Relaxed crystal structures

NaCaYCdF8 (I-4m2), relaxed in r2SCAN:
{"group": "I-4m2", "cell": {"a": 5.414, "c": 10.768}, "sites": [["Na", "2a", 0, 0, 0], ["Ca", "2c", 0, 0.5, 0.25], ["Y", "2b", 0, 0, 0.5], ["Cd", "2d", 0, 0.5, 0.75], ["F", "16j", 0.2415, 0.2403, 0.3755]]}

YF3 (P63/m), relaxed in r2SCAN:
{"group": "P6_3/m", "cell": {"a": 5.87, "c": 3.577}, "sites": [["Y", "2c", "1/3", "2/3", 0.25], ["F", "6h", 0.4052, 0.3198, 0.25]]}

YF3 (P-3m1), relaxed in r2SCAN:
{"group": "P-3m1", "cell": {"a": 3.936, "c": 4.347}, "sites": [["Y", "1a", 0, 0, 0], ["F", "1b", 0, 0, 0.5], ["F", "2d", "1/3", "2/3", 0.1077]]}

Na3F5 (P-3m1), relaxed in r2SCAN:
{"group": "P-3m1", "cell": {"a": 3.383, "c": 10.653}, "sites": [["Na", "1a", 0, 0, 0], ["Na", "2d", "2/3", "1/3", 0.2428], ["F", "2d", "1/3", "2/3", 0.1205], ["F", "2c", 0, 0, 0.3412], ["F", "1b", 0, 0, 0.5]]}

NaF3 (Pnnm), relaxed in r2SCAN:
{"group": "Pnnm", "cell": {"a": 4.682, "b": 6.075, "c": 3.571}, "sites": [["Na", "2a", 0, 0, 0], ["F", "2c", 0, 0.5, 0], ["F", "4g", 0.2807, 0.3207, 0]]}

Na5F7 (R-3m), relaxed in LDA:
{"group": "R-3m", "cell": {"a": 3.262, "c": 46.96}, "sites": [["Na", "3a", 0, 0, 0], ["Na", "6c", 0, 0, 0.3875], ["Na", "6c", 0, 0, 0.2246], ["F", "6c", 0, 0, 0.3062], ["F", "6c", 0, 0, 0.0813], ["F", "6c", 0, 0, 0.4645], ["F", "3b", 0, 0, 0.5]]}

CaCdF4 (R-3m), relaxed in r2SCAN:
{"group": "R-3m", "cell": {"a": 3.827, "c": 37.533}, "sites": [["Cd", "6c", 0, 0, 0.1255], ["Ca", "6c", 0, 0, 0.3754], ["F", "6c", 0, 0, 0.0632], ["F", "6c", 0, 0, 0.1874], ["F", "6c", 0, 0, 0.3124], ["F", "6c", 0, 0, 0.4381]]}
